Relaxed point defects in Nd2ThAs3 (Immm)

Each is one defect in a periodic cell, named by the atoms that it adds and removes. Nearby atoms may have rearranged, and its site needn't be the most stable one. Unless it was free, the lattice is the bulk crystal's, which may come from another functional.

One interstitial H atom (As6HNd4Th2), relaxed in r2SCAN+rVV10 with the lattice free:
13
Lattice="4.2193 6.0161 0 4.2284 -6.0226 0 -10.571 15.0565 -6.4179" pbc="T T T"
Nd -4.23 6.101 -4.371
As 0.011 9.075 -4.356
Nd -4.214 12.094 -4.259
As -4.249 9.145 -4.186
As -2.135 6.133 -2.255
Nd 2.129 3.06 -2.182
Nd -2.116 3.09 -2.07
As 2.125 6.063 -2.085
As 4.313 -3.102 -0.012
H 2.12 -1.344 -0.012
Th 0.118 -0.075 -0.012
Th 4.102 -0.089 -0.012
As 4.147 2.908 -0.012
